Relaxed structures from a DFT study of atomic C adsorbed on Al/Ni-terminated NiAl(110) precovered with 4.3 CO per nm²

They can include metastable forms and reference structures, such as a clean host or a free molecule. Learned potentials proposed many of the starting structures, and made any amorphous part.

A slab (Al32C5Ni32O4), relaxed in rev-vdW-DF2 with the first 32 atoms held:
73
Lattice="9.9787 0 0 -3.3262 9.408 0 0 0 22.5" pbc="T T F"
Ni 0 0 6
Al 2.495 0 6
Ni 4.989 0 6
Al 7.484 0 6
Al -0.832 2.352 6
Ni 1.663 2.352 6
Al 4.158 2.352 6
Ni 6.652 2.352 6
Ni -1.663 4.704 6
Al 0.832 4.704 6
Ni 3.326 4.704 6
Al 5.821 4.704 6
Al -2.495 7.056 6
Ni 0 7.056 6
Al 2.495 7.056 6
Ni 4.989 7.056 6
Al 0.832 1.176 8.037
Ni 3.326 1.176 8.037
Al 5.821 1.176 8.037
Ni 8.316 1.176 8.037
Ni 0 3.528 8.037
Al 2.495 3.528 8.037
Ni 4.989 3.528 8.037
Al 7.484 3.528 8.037
Al -0.832 5.88 8.037
Ni 1.663 5.88 8.037
Al 4.158 5.88 8.037
Ni 6.653 5.88 8.037
Ni -1.663 8.232 8.037
Al 0.832 8.232 8.037
Ni 3.326 8.232 8.037
Al 5.821 8.232 8.037
Ni 9.943 0.026 10.03
Al 0.822 4.682 10.041
Ni 3.315 4.691 10.02
Al 7.466 7.046 10.049
Ni 0.013 7.05 9.99
Al -0.853 9.399 10.016
Ni 5.003 0.005 10.103
Al 7.468 0.003 10.099
Ni 6.662 2.321 10.083
Al -0.833 2.356 10.105
Ni 1.654 2.377 10.107
Al 4.162 2.356 10.14
Ni -1.65 4.699 10.083
Al 5.843 4.726 10.051
Al 2.505 7.082 10.052
Ni 4.979 7.069 10.075
Ni 1.682 5.851 11.913
Ni -1.702 8.226 11.961
Ni 3.126 0.918 12.114
Al 0.753 1.132 12.133
Al 7.563 3.555 12.09
Al -0.79 5.925 12.084
Al 4.127 5.928 12.076
Al 0.76 8.134 12.138
Al 5.805 8.267 12.081
Al 5.751 1.203 12.168
Ni 8.22 1.189 12.241
Al 2.57 3.543 12.165
Ni 0.108 3.583 12.215
Ni 5.185 3.785 12.155
Ni 6.685 5.935 12.217
Ni 3.232 8.229 12.222
C 4.147 2.351 12.587
C 8.224 1.241 14.01
C 0.149 3.706 13.978
C 6.694 5.961 13.984
C 3.159 8.073 13.983
O 0.19 3.822 15.127
O 6.7 5.97 15.139
O 3.111 7.948 15.13
O 8.226 1.257 15.165

A slab (Al32C5Ni32O4), relaxed in rev-vdW-DF2 with the first 32 atoms held:
73
Lattice="9.9787 0 0 -3.3262 9.408 0 0 0 22.5" pbc="T T F"
Ni 0 0 6
Al 2.495 0 6
Ni 4.989 0 6
Al 7.484 0 6
Al -0.832 2.352 6
Ni 1.663 2.352 6
Al 4.158 2.352 6
Ni 6.652 2.352 6
Ni -1.663 4.704 6
Al 0.832 4.704 6
Ni 3.326 4.704 6
Al 5.821 4.704 6
Al -2.495 7.056 6
Ni 0 7.056 6
Al 2.495 7.056 6
Ni 4.989 7.056 6
Al 0.832 1.176 8.037
Ni 3.326 1.176 8.037
Al 5.821 1.176 8.037
Ni 8.316 1.176 8.037
Ni 0 3.528 8.037
Al 2.495 3.528 8.037
Ni 4.989 3.528 8.037
Al 7.484 3.528 8.037
Al -0.832 5.88 8.037
Ni 1.663 5.88 8.037
Al 4.158 5.88 8.037
Ni 6.653 5.88 8.037
Ni -1.663 8.232 8.037
Al 0.832 8.232 8.037
Ni 3.326 8.232 8.037
Al 5.821 8.232 8.037
Ni 9.927 0.018 10.043
Ni -1.611 4.686 10.043
Al 5.842 4.722 10.013
Ni 0.025 7.031 10.014
Al -2.495 7.056 10.015
Ni 4.965 7.081 10.014
Al -0.852 9.389 10.013
Ni 6.669 2.328 10.082
Al -0.831 2.352 10.089
Ni 1.647 2.376 10.082
Al 4.158 2.352 10.127
Al 0.851 4.705 10.09
Ni 3.311 4.713 10.095
Al 2.495 7.056 10.101
Ni 1.679 9.399 10.095
Al 4.139 9.407 10.09
Ni 6.691 5.923 11.966
Ni -1.7 8.188 11.966
Ni 3.139 0.9 12.105
Al 0.777 1.102 12.112
Al 5.768 1.24 12.142
Al 2.549 3.464 12.142
Al 7.54 3.601 12.112
Ni 5.178 3.803 12.105
Al -0.835 5.899 12.116
Al 4.23 5.985 12.118
Al 0.76 8.126 12.118
Al 5.825 8.213 12.116
Ni 8.256 1.191 12.178
Ni 0.061 3.513 12.178
Ni 1.769 5.793 12.202
Ni 3.222 8.318 12.201
C 4.158 2.352 12.564
C 8.349 1.126 13.946
C -0.031 3.576 13.946
C 1.974 5.689 13.959
C 3.015 8.423 13.959
O 8.413 1.073 15.098
O -0.096 3.63 15.098
O 2.099 5.627 15.106
O 2.89 8.486 15.106

A slab (Al32C5Ni32O4), relaxed in rev-vdW-DF2 with the first 32 atoms held:
73
Lattice="9.9787 0 0 -3.3262 9.408 0 0 0 22.5" pbc="T T F"
Ni 0 0 6
Al 2.495 0 6
Ni 4.989 0 6
Al 7.484 0 6
Al -0.832 2.352 6
Ni 1.663 2.352 6
Al 4.158 2.352 6
Ni 6.652 2.352 6
Ni -1.663 4.704 6
Al 0.832 4.704 6
Ni 3.326 4.704 6
Al 5.821 4.704 6
Al -2.495 7.056 6
Ni 0 7.056 6
Al 2.495 7.056 6
Ni 4.989 7.056 6
Al 0.832 1.176 8.037
Ni 3.326 1.176 8.037
Al 5.821 1.176 8.037
Ni 8.316 1.176 8.037
Ni 0 3.528 8.037
Al 2.495 3.528 8.037
Ni 4.989 3.528 8.037
Al 7.484 3.528 8.037
Al -0.832 5.88 8.037
Ni 1.663 5.88 8.037
Al 4.158 5.88 8.037
Ni 6.653 5.88 8.037
Ni -1.663 8.232 8.037
Al 0.832 8.232 8.037
Ni 3.326 8.232 8.037
Al 5.821 8.232 8.037
Ni 1.663 2.352 9.983
Ni 8.25 4.75 10.018
Ni 1.729 9.362 10.018
Al 7.55 0.035 10.075
Ni 0.056 0.079 10.07
Al 4.178 2.322 10.062
Ni 6.652 2.352 10.141
Al 9.127 2.382 10.062
Ni 3.27 4.625 10.07
Al 0.797 4.713 10.062
Al 5.755 4.668 10.075
Al 2.484 6.982 10.075
Al -2.483 7.13 10.075
Ni 0 7.056 10.141
Ni 4.99 7.056 10.125
Al -0.796 9.399 10.062
Ni 6.548 5.954 11.925
Ni 3.432 8.157 11.925
Ni 3.381 1.137 11.98
Ni -0.053 3.566 11.98
Al 5.86 1.049 12.121
Al 0.918 1.297 12.127
Al 2.41 3.406 12.127
Al 7.446 3.654 12.121
Al -0.963 5.874 12.121
Al 0.965 8.237 12.121
Ni 8.354 1.375 12.231
Ni 4.953 3.328 12.231
Al 3.918 5.539 12.207
Ni 1.488 5.777 12.231
Ni -1.486 8.334 12.231
Al 6.063 8.572 12.207
C 4.99 7.056 12.367
C 8.156 1.248 13.98
C 5.151 3.455 13.981
C 1.542 6.006 13.98
C -1.54 8.104 13.981
O 8.073 1.2 15.133
O 5.236 3.504 15.133
O 1.559 6.102 15.133
O -1.557 8.009 15.133

A slab (Al32C5Ni32O4), relaxed in rev-vdW-DF2 with the first 32 atoms held:
73
Lattice="9.9787 0 0 -3.3262 9.408 0 0 0 22.5" pbc="T T F"
Ni 0 0 6
Al 2.495 0 6
Ni 4.989 0 6
Al 7.484 0 6
Al -0.832 2.352 6
Ni 1.663 2.352 6
Al 4.158 2.352 6
Ni 6.652 2.352 6
Ni -1.663 4.704 6
Al 0.832 4.704 6
Ni 3.326 4.704 6
Al 5.821 4.704 6
Al -2.495 7.056 6
Ni 0 7.056 6
Al 2.495 7.056 6
Ni 4.989 7.056 6
Al 0.832 1.176 8.037
Ni 3.326 1.176 8.037
Al 5.821 1.176 8.037
Ni 8.316 1.176 8.037
Ni 0 3.528 8.037
Al 2.495 3.528 8.037
Ni 4.989 3.528 8.037
Al 7.484 3.528 8.037
Al -0.832 5.88 8.037
Ni 1.663 5.88 8.037
Al 4.158 5.88 8.037
Ni 6.653 5.88 8.037
Ni -1.663 8.232 8.037
Al 0.832 8.232 8.037
Ni 3.326 8.232 8.037
Al 5.821 8.232 8.037
Al 4.131 2.324 10.043
Ni 3.342 4.726 10.039
Ni 4.974 7.034 10.039
Al -2.478 7.091 10.043
Ni 0.003 7.077 10.032
Al 2.495 7.056 9.996
Ni 1.644 9.398 10.032
Al 2.479 0.011 10.097
Al 7.481 0.022 10.06
Ni 9.964 0.013 10.077
Ni 1.646 2.362 10.077
Ni 6.668 2.369 10.095
Al 9.132 2.363 10.098
Al 0.81 4.699 10.06
Ni 8.305 4.684 10.096
Al 5.816 4.707 10.154
Ni 1.724 5.934 11.932
Ni 3.296 8.157 11.933
Al 5.794 1.066 12.08
Al 0.766 1.222 12.086
Ni 4.803 3.277 12.124
Al 2.418 3.588 12.069
Al -0.737 5.942 12.079
Ni 6.827 6.138 12.124
Al 5.739 8.284 12.069
Ni 3.253 1.185 12.226
Ni 8.239 1.206 12.244
Ni -0.054 3.59 12.244
Al 7.421 3.572 12.184
Al 0.86 8.212 12.15
Ni -1.695 8.298 12.226
Al 4.163 5.877 12.253
C 5.804 4.716 12.607
C 8.185 1.073 14.006
C 3.307 1.375 13.985
C 0.05 3.687 14.006
C -1.857 8.182 13.986
O 3.348 1.492 15.134
O -1.953 8.103 15.134
O 8.16 0.976 15.157
O 0.13 3.745 15.157

A slab (Al32C4Ni32O4), relaxed in rev-vdW-DF2 with the first 32 atoms held:
72
Lattice="9.9787 0 0 -3.3262 9.408 0 0 0 22.5" pbc="T T F"
Ni 0 0 6
Al 2.495 0 6
Ni 4.989 0 6
Al 7.484 0 6
Al -0.832 2.352 6
Ni 1.663 2.352 6
Al 4.158 2.352 6
Ni 6.652 2.352 6
Ni -1.663 4.704 6
Al 0.832 4.704 6
Ni 3.326 4.704 6
Al 5.821 4.704 6
Al -2.495 7.056 6
Ni 0 7.056 6
Al 2.495 7.056 6
Ni 4.989 7.056 6
Al 0.832 1.176 8.037
Ni 3.326 1.176 8.037
Al 5.821 1.176 8.037
Ni 8.316 1.176 8.037
Ni 0 3.528 8.037
Al 2.495 3.528 8.037
Ni 4.989 3.528 8.037
Al 7.484 3.528 8.037
Al -0.832 5.88 8.037
Ni 1.663 5.88 8.037
Al 4.158 5.88 8.037
Ni 6.653 5.88 8.037
Ni -1.663 8.232 8.037
Al 0.832 8.232 8.037
Ni 3.326 8.232 8.037
Al 5.821 8.232 8.037
Al 2.496 0.018 10.03
Al 4.157 2.334 10.03
Ni 3.323 4.689 10.006
Ni 0.004 7.071 10.005
Ni 9.959 0.033 10.057
Ni 6.672 2.318 10.057
Al -0.832 2.365 10.104
Ni 1.643 2.375 10.067
Ni -1.657 4.712 10.118
Al 0.817 4.694 10.053
Al 5.838 4.709 10.068
Ni 4.984 7.048 10.118
Al 2.51 7.066 10.053
Al 7.467 7.051 10.068
Ni 1.684 9.385 10.067
Al 4.158 9.395 10.104
Ni 4.974 3.474 11.95
Ni 1.664 5.88 11.925
Ni 3.326 1.176 11.978
Ni -1.648 8.286 11.95
Al 0.875 1.178 12.131
Al 5.777 1.173 12.131
Al 2.538 3.52 12.136
Al 7.444 3.513 12.084
Al 4.135 5.789 12.089
Al -0.808 5.971 12.088
Al 0.789 8.24 12.136
Al 5.861 8.246 12.085
Ni 8.316 1.176 12.2
Ni 0.016 3.62 12.19
Ni 6.653 5.879 12.223
Ni 3.31 8.14 12.19
C 0.064 3.781 13.949
C 3.262 7.98 13.95
C 8.314 1.177 13.969
C 6.657 5.875 13.99
O 8.312 1.179 15.124
O 0.107 3.905 15.098
O 6.66 5.871 15.145
O 3.218 7.858 15.098
